Relaxed structures from a DFT study of CH2C(O)CHCO adsorbed on Co(0001)

They can include metastable forms and reference structures, such as a clean host or a free molecule. Learned potentials proposed many of the starting structures, and made any amorphous part.

A slab (C4Co64H3O2, net moment 103 μB), relaxed in rev-vdW-DF2 with the first 32 atoms held:
73
Lattice="9.913 0 0 -4.9565 8.5849 0 0 0 22.5" pbc="T T F"
Co 0 1.431 6
Co 2.478 1.431 6
Co 4.957 1.431 6
Co 7.435 1.431 6
Co -1.239 3.577 6
Co 1.239 3.577 6
Co 3.717 3.577 6
Co 6.196 3.577 6
Co -2.478 5.723 6
Co 0 5.723 6
Co 2.478 5.723 6
Co 4.957 5.723 6
Co -3.717 7.87 6
Co -1.239 7.87 6
Co 1.239 7.87 6
Co 3.717 7.87 6
Co 1.239 0.715 8.001
Co 3.717 0.715 8.001
Co 6.196 0.715 8.001
Co 8.674 0.715 8.001
Co 0 2.862 8.001
Co 2.478 2.862 8.001
Co 4.957 2.862 8.001
Co 7.435 2.862 8.001
Co -1.239 5.008 8.001
Co 1.239 5.008 8.001
Co 3.717 5.008 8.001
Co 6.196 5.008 8.001
Co -2.478 7.154 8.001
Co 0 7.154 8.001
Co 2.478 7.154 8.001
Co 4.957 7.154 8.001
Co -0.008 1.398 10.031
Co 2.475 1.429 10.042
Co 4.956 1.434 10.022
Co -1.246 3.573 10.036
Co 1.26 3.598 9.992
Co 3.725 3.576 10.04
Co 6.208 3.575 10.039
Co -2.466 5.714 10.038
Co 2.494 5.732 10.016
Co 4.964 5.722 10.035
Co -3.707 7.87 10.045
Co -1.222 7.856 10.047
Co 1.231 7.852 10.041
Co 3.726 7.88 10.047
Co 7.442 1.426 10.056
Co -0.001 5.729 10.059
Co 6.144 0.694 11.944
Co 0.1 2.839 11.877
Co 1.256 0.707 12.018
Co 3.718 0.717 11.959
Co 7.395 2.818 12.047
Co 2.495 2.874 11.997
Co 4.954 2.859 11.968
Co -1.246 4.956 12.023
Co 1.261 5.011 11.996
Co 3.72 5.011 11.97
Co 6.195 5.005 11.968
Co -2.486 7.149 11.962
Co 2.502 7.153 11.955
Co 4.961 7.15 11.975
Co 8.63 0.709 12.078
Co 0.007 7.182 12.113
C 0.132 5.322 13.534
O 8.371 2.043 13.685
C 0.853 2.29 13.743
C -0.478 2.879 13.786
C -0.754 4.305 14.013
O 0.14 6.55 13.96
H 0.862 1.22 14.052
H 1.657 2.87 14.22
H -1.52 4.563 14.756

A slab (C4Co64H3O2, net moment 102.9 μB), relaxed in rev-vdW-DF2 with the first 32 atoms held:
73
Lattice="9.913 0 0 -4.9565 8.5849 0 0 0 22.5" pbc="T T F"
Co 0 1.431 6
Co 2.478 1.431 6
Co 4.957 1.431 6
Co 7.435 1.431 6
Co -1.239 3.577 6
Co 1.239 3.577 6
Co 3.717 3.577 6
Co 6.196 3.577 6
Co -2.478 5.723 6
Co 0 5.723 6
Co 2.478 5.723 6
Co 4.957 5.723 6
Co -3.717 7.87 6
Co -1.239 7.87 6
Co 1.239 7.87 6
Co 3.717 7.87 6
Co 1.239 0.715 8.001
Co 3.717 0.715 8.001
Co 6.196 0.715 8.001
Co 8.674 0.715 8.001
Co 0 2.862 8.001
Co 2.478 2.862 8.001
Co 4.957 2.862 8.001
Co 7.435 2.862 8.001
Co -1.239 5.008 8.001
Co 1.239 5.008 8.001
Co 3.717 5.008 8.001
Co 6.196 5.008 8.001
Co -2.478 7.154 8.001
Co 0 7.154 8.001
Co 2.478 7.154 8.001
Co 4.957 7.154 8.001
Co 0.012 1.431 10.04
Co 2.493 1.399 10.031
Co 7.446 1.435 10.021
Co -1.237 3.578 10.039
Co 1.229 3.6 9.993
Co 3.732 3.571 10.034
Co 6.194 3.575 10.038
Co -2.479 5.723 10.034
Co -0.006 5.732 10.018
Co 4.953 5.714 10.036
Co -3.719 7.871 10.042
Co -1.237 7.881 10.048
Co 1.255 7.852 10.041
Co 3.708 7.856 10.048
Co 4.957 1.425 10.054
Co 2.486 5.729 10.06
Co 6.253 0.697 11.941
Co 2.39 2.84 11.877
Co 1.231 0.709 12.016
Co 8.679 0.717 11.959
Co 5.004 2.82 12.044
Co -0.007 2.878 11.995
Co 7.448 2.861 11.967
Co -1.236 5.014 11.969
Co 1.225 5.015 12
Co 3.729 4.957 12.02
Co 6.201 5.004 11.969
Co 4.972 7.147 11.96
Co -2.476 7.153 11.974
Co -0.016 7.153 11.958
Co 3.773 0.71 12.076
Co 2.479 7.187 12.114
C 2.36 5.327 13.537
O 4.031 2.046 13.686
C 1.636 2.292 13.741
C 2.967 2.881 13.788
H 1.626 1.223 14.05
C 3.242 4.306 14.017
O 2.378 6.558 13.958
H 0.83 2.87 14.217
H 4.012 4.564 14.755

A slab (C4Co64H3O2, net moment 103.6 μB), relaxed in rev-vdW-DF2 with the first 32 atoms held:
73
Lattice="9.913 0 0 -4.9565 8.5849 0 0 0 22.5" pbc="T T F"
Co 0 1.431 6
Co 2.478 1.431 6
Co 4.957 1.431 6
Co 7.435 1.431 6
Co -1.239 3.577 6
Co 1.239 3.577 6
Co 3.717 3.577 6
Co 6.196 3.577 6
Co -2.478 5.723 6
Co 0 5.723 6
Co 2.478 5.723 6
Co 4.957 5.723 6
Co -3.717 7.87 6
Co -1.239 7.87 6
Co 1.239 7.87 6
Co 3.717 7.87 6
Co 1.239 0.715 8.001
Co 3.717 0.715 8.001
Co 6.196 0.715 8.001
Co 8.674 0.715 8.001
Co 0 2.862 8.001
Co 2.478 2.862 8.001
Co 4.957 2.862 8.001
Co 7.435 2.862 8.001
Co -1.239 5.008 8.001
Co 1.239 5.008 8.001
Co 3.717 5.008 8.001
Co 6.196 5.008 8.001
Co -2.478 7.154 8.001
Co 0 7.154 8.001
Co 2.478 7.154 8.001
Co 4.957 7.154 8.001
Co -0.004 1.415 10.046
Co 2.497 1.437 10.022
Co -1.231 3.575 10.024
Co 1.246 3.571 10.014
Co 3.74 3.58 10.046
Co -2.489 5.717 10.037
Co -0.003 5.726 10.026
Co 2.481 5.733 10.009
Co -3.706 7.875 10.015
Co -1.23 7.872 10.026
Co 1.243 7.876 10.023
Co 4.974 1.449 10.056
Co 7.454 1.415 10.056
Co 6.195 3.574 10.068
Co 4.965 5.724 10.056
Co 3.717 7.857 10.07
Co 1.306 0.745 11.942
Co 1.192 4.964 11.94
Co 3.733 0.729 11.969
Co 6.197 0.7 11.983
Co 0.004 2.849 11.961
Co 7.475 2.832 11.954
Co 2.466 2.863 11.954
Co -1.24 4.994 11.959
Co 3.618 4.997 11.986
Co -0.019 7.149 11.971
Co 2.355 7.115 12.028
Co -2.442 7.154 11.951
Co 5.078 7.194 11.997
Co 8.713 0.71 12.074
Co 4.959 2.86 12.088
Co 6.212 5.039 12.09
C 4.85 5.08 13.479
O 4.251 7.976 13.601
O 5.456 3.964 13.812
C 3.288 7.053 13.877
C 3.686 5.652 14.052
C 1.946 7.51 14.058
H 1.823 8.556 14.36
H 1.227 6.819 14.505
H 3.126 5.05 14.776

A slab (C4Co64H3O2, net moment 103.5 μB), relaxed in rev-vdW-DF2 with the first 32 atoms held:
73
Lattice="9.913 0 0 -4.9565 8.5849 0 0 0 22.5" pbc="T T F"
Co 0 1.431 6
Co 2.478 1.431 6
Co 4.957 1.431 6
Co 7.435 1.431 6
Co -1.239 3.577 6
Co 1.239 3.577 6
Co 3.717 3.577 6
Co 6.196 3.577 6
Co -2.478 5.723 6
Co 0 5.723 6
Co 2.478 5.723 6
Co 4.957 5.723 6
Co -3.717 7.87 6
Co -1.239 7.87 6
Co 1.239 7.87 6
Co 3.717 7.87 6
Co 1.239 0.715 8.001
Co 3.717 0.715 8.001
Co 6.196 0.715 8.001
Co 8.674 0.715 8.001
Co 0 2.862 8.001
Co 2.478 2.862 8.001
Co 4.957 2.862 8.001
Co 7.435 2.862 8.001
Co -1.239 5.008 8.001
Co 1.239 5.008 8.001
Co 3.717 5.008 8.001
Co 6.196 5.008 8.001
Co -2.478 7.154 8.001
Co 0 7.154 8.001
Co 2.478 7.154 8.001
Co 4.957 7.154 8.001
Co 0.015 1.446 10.044
Co 4.952 1.417 10.042
Co 7.442 1.426 10.02
Co -1.232 3.566 10.045
Co 3.72 3.578 10.033
Co 6.196 3.577 10.016
Co -2.47 5.738 10.036
Co 0.006 5.709 10.046
Co 2.481 5.724 10.014
Co 4.963 5.724 10.029
Co -3.701 7.868 10.042
Co 1.249 7.871 9.996
Co 3.739 7.876 10.02
Co 2.502 1.423 10.062
Co 1.235 3.575 10.063
Co -1.23 7.867 10.081
Co 6.208 0.701 11.949
Co 7.369 2.82 11.945
Co 2.528 7.186 11.928
Co 1.208 0.725 11.957
Co 8.674 0.72 11.966
Co 4.946 2.842 11.963
Co 2.492 2.853 11.98
Co -1.323 4.932 11.987
Co 1.365 4.997 12.022
Co 3.746 5.012 11.97
Co 6.174 4.995 11.957
Co 0.106 7.124 11.979
Co 4.973 7.154 11.964
Co 3.72 0.724 12.099
Co -0.03 2.866 12.082
Co -2.463 7.097 12.089
C -1.093 7.124 13.482
O -0.503 4.212 13.631
O -1.674 8.255 13.81
C 0.459 5.137 13.887
C 1.803 4.679 14.058
C 0.07 6.542 14.052
H 1.926 3.636 14.372
H 2.528 5.374 14.49
H 0.648 7.148 14.759

A slab (C4Co64H3O2, net moment 103 μB), relaxed in rev-vdW-DF2 with the first 32 atoms held:
73
Lattice="9.913 0 0 -4.9565 8.5849 0 0 0 22.5" pbc="T T F"
Co 0 1.431 6
Co 2.478 1.431 6
Co 4.957 1.431 6
Co 7.435 1.431 6
Co -1.239 3.577 6
Co 1.239 3.577 6
Co 3.717 3.577 6
Co 6.196 3.577 6
Co -2.478 5.723 6
Co 0 5.723 6
Co 2.478 5.723 6
Co 4.957 5.723 6
Co -3.717 7.87 6
Co -1.239 7.87 6
Co 1.239 7.87 6
Co 3.717 7.87 6
Co 1.239 0.715 8.001
Co 3.717 0.715 8.001
Co 6.196 0.715 8.001
Co 8.674 0.715 8.001
Co 0 2.862 8.001
Co 2.478 2.862 8.001
Co 4.957 2.862 8.001
Co 7.435 2.862 8.001
Co -1.239 5.008 8.001
Co 1.239 5.008 8.001
Co 3.717 5.008 8.001
Co 6.196 5.008 8.001
Co -2.478 7.154 8.001
Co 0 7.154 8.001
Co 2.478 7.154 8.001
Co 4.957 7.154 8.001
Co -0.011 1.423 10.029
Co 2.488 1.413 10.015
Co 4.952 1.411 10.037
Co 7.44 1.416 10.046
Co -1.235 3.573 10.03
Co 1.237 3.57 10.03
Co 3.727 3.574 10.017
Co 6.199 3.56 10.02
Co -2.472 5.726 10.038
Co 0.004 5.731 10.04
Co 2.487 5.717 10.022
Co 4.969 5.727 10.025
Co 1.232 7.856 10.038
Co 3.733 7.87 10.048
Co -1.239 7.85 10.084
Co -3.695 7.872 10.075
Co 2.502 2.901 11.944
Co 6.199 4.942 11.941
Co 2.501 7.144 11.946
Co 6.211 0.718 11.958
Co 8.681 0.731 12.021
Co 3.684 0.755 12.037
Co 1.226 0.855 12.008
Co 4.951 2.849 11.96
Co -0.007 2.89 11.985
Co 7.428 2.861 11.967
Co -1.229 4.982 11.954
Co 1.256 5.007 11.957
Co 3.725 5 11.953
Co 4.942 7.1 12.007
Co 0.043 7.139 12.059
Co -2.463 7.047 12.166
C -1.337 7.999 13.516
O -3.857 7.362 13.61
C 1.323 0.103 13.846
C 0.21 1.013 13.893
C 2.73 0.459 13.983
O -0.251 7.543 14.01
H 9.153 0.547 14.154
H 0.368 1.975 14.394
H 3.053 1.212 14.711
